Relaxed surfaces of TmFe2Si2 (I4/mmm)

Miller indices refer to the conventional cell with roughly a = 3.9 Å, c = 9.8 Å. A slab's termination, or an adsorbate's site, needn't be the most stable one. Unless it was free, the lattice is the bulk crystal's, which may come from another functional.

A (001) slab (8 Fe, 8 Si and 4 Tm atoms), relaxed in RPBE:
20
Lattice="5.5874 0 0 0 5.5874 0 0 0 24.8823" pbc="T T F"
Tm 0 0 8.124
Si 2.794 0 8.926
Si 0 2.794 8.926
Fe 1.432 1.432 10.05
Fe 4.155 1.432 10.05
Fe 1.432 4.155 10.05
Fe 4.155 4.155 10.05
Si 0 0 11.129
Si 2.794 2.794 11.249
Tm 2.794 0 12.441
Tm 0 2.794 12.441
Si 0 0 13.633
Si 2.794 2.794 13.753
Fe 1.362 1.362 14.832
Fe 4.226 1.362 14.832
Fe 1.362 4.226 14.832
Fe 4.226 4.226 14.832
Si 2.794 0 15.956
Si 0 2.794 15.956
Tm 2.794 2.794 16.758

A (001) slab with H added as an adsorbate (8 Fe, 1 H, 8 Si and 4 Tm atoms), relaxed in RPBE with the first 13 atoms held:
21
Lattice="5.5874 0 0 0 5.5874 0 0 0 24.8823" pbc="T T F"
Tm 0 0 6.874
Si 2.794 0 7.676
Si 0 2.794 7.676
Fe 1.432 1.432 8.8
Fe 4.155 1.432 8.8
Fe 1.432 4.155 8.8
Fe 4.155 4.155 8.8
Si 0 0 9.879
Si 2.794 2.794 9.999
Tm 2.794 0 11.191
Tm 0 2.794 11.191
Si 0 0 12.383
Si 2.794 2.794 12.503
Fe 4.213 1.349 13.576
Fe 1.369 1.356 13.609
Fe 1.369 4.231 13.609
Fe 4.213 4.238 13.576
Si 2.791 0 14.735
Si 5.578 2.794 14.707
Tm 2.888 2.794 15.529
H 5.202 2.794 16.282

A (001) slab with H added as an adsorbate (8 Fe, 1 H, 8 Si and 4 Tm atoms), relaxed in RPBE with the first 13 atoms held:
21
Lattice="5.5874 0 0 0 5.5874 0 0 0 24.8823" pbc="T T F"
Tm 0 0 6.874
Si 2.794 0 7.676
Si 0 2.794 7.676
Fe 1.432 1.432 8.8
Fe 4.155 1.432 8.8
Fe 1.432 4.155 8.8
Fe 4.155 4.155 8.8
Si 0 0 9.879
Si 2.794 2.794 9.999
Tm 2.794 0 11.191
Tm 0 2.794 11.191
Si 0 0 12.383
Si 2.794 2.794 12.503
Fe 1.372 1.352 13.596
Fe 4.216 1.352 13.596
Fe 1.372 4.236 13.596
Fe 4.216 4.236 13.596
Si 2.794 0 14.74
Si 0 2.794 14.714
Tm 2.794 2.794 15.522
H 0 2.794 16.311

A (001) slab with CH3 added as an adsorbate (1 C, 8 Fe, 3 H, 8 Si and 4 Tm atoms), relaxed in RPBE with the first 13 atoms held:
24
Lattice="5.5874 0 0 0 5.5874 0 0 0 24.8823" pbc="T T F"
Tm 0 0 6.874
Si 2.794 0 7.676
Si 0 2.794 7.676
Fe 1.432 1.432 8.8
Fe 4.155 1.432 8.8
Fe 1.432 4.155 8.8
Fe 4.155 4.155 8.8
Si 0 0 9.879
Si 2.794 2.794 9.999
Tm 2.794 0 11.191
Tm 0 2.794 11.191
Si 0 0 12.383
Si 2.794 2.794 12.503
Fe 1.353 1.365 13.599
Fe 4.233 1.363 13.598
Fe 1.353 4.222 13.599
Fe 4.233 4.224 13.597
Si 5.586 2.794 14.736
Si 2.79 0.001 14.75
Tm 2.799 2.795 15.493
C 2.754 5.579 16.777
H 3.276 0.859 17.239
H 3.34 4.744 17.222
H 1.728 5.543 17.172

A (001) slab with CH3 added as an adsorbate (1 C, 8 Fe, 3 H, 8 Si and 4 Tm atoms), relaxed in RPBE with the first 13 atoms held:
24
Lattice="5.5874 0 0 0 5.5874 0 0 0 24.8823" pbc="T T F"
Tm 0 0 6.874
Si 2.794 0 7.676
Si 0 2.794 7.676
Fe 1.432 1.432 8.8
Fe 4.155 1.432 8.8
Fe 1.432 4.155 8.8
Fe 4.155 4.155 8.8
Si 0 0 9.879
Si 2.794 2.794 9.999
Tm 2.794 0 11.191
Tm 0 2.794 11.191
Si 0 0 12.383
Si 2.794 2.794 12.503
Fe 1.366 1.352 13.599
Fe 4.224 1.355 13.599
Fe 1.366 4.235 13.599
Fe 4.224 4.233 13.599
Si 2.795 0 14.737
Si 0.007 2.794 14.749
Tm 2.792 2.794 15.493
C 5.537 2.794 16.777
H 5.036 1.885 17.158
H 5.036 3.702 17.158
H 0.926 2.794 17.313

A (001) slab with CH3 added as an adsorbate (1 C, 8 Fe, 3 H, 8 Si and 4 Tm atoms), relaxed in RPBE with the first 13 atoms held:
24
Lattice="5.5874 0 0 0 5.5874 0 0 0 24.8823" pbc="T T F"
Tm 0 0 6.874
Si 2.794 0 7.676
Si 0 2.794 7.676
Fe 1.432 1.432 8.8
Fe 4.155 1.432 8.8
Fe 1.432 4.155 8.8
Fe 4.155 4.155 8.8
Si 0 0 9.879
Si 2.794 2.794 9.999
Tm 2.794 0 11.191
Tm 0 2.794 11.191
Si 0 0 12.383
Si 2.794 2.794 12.503
Fe 1.37 1.371 13.56
Fe 4.218 1.371 13.56
Fe 1.37 4.217 13.56
Fe 4.218 4.217 13.56
Si 2.793 0 14.628
Si 0 2.794 14.632
Tm 2.79 2.794 15.835
C 2.728 2.798 18.16
H 2.233 1.902 18.584
H 3.733 2.828 18.624
H 2.181 3.664 18.58
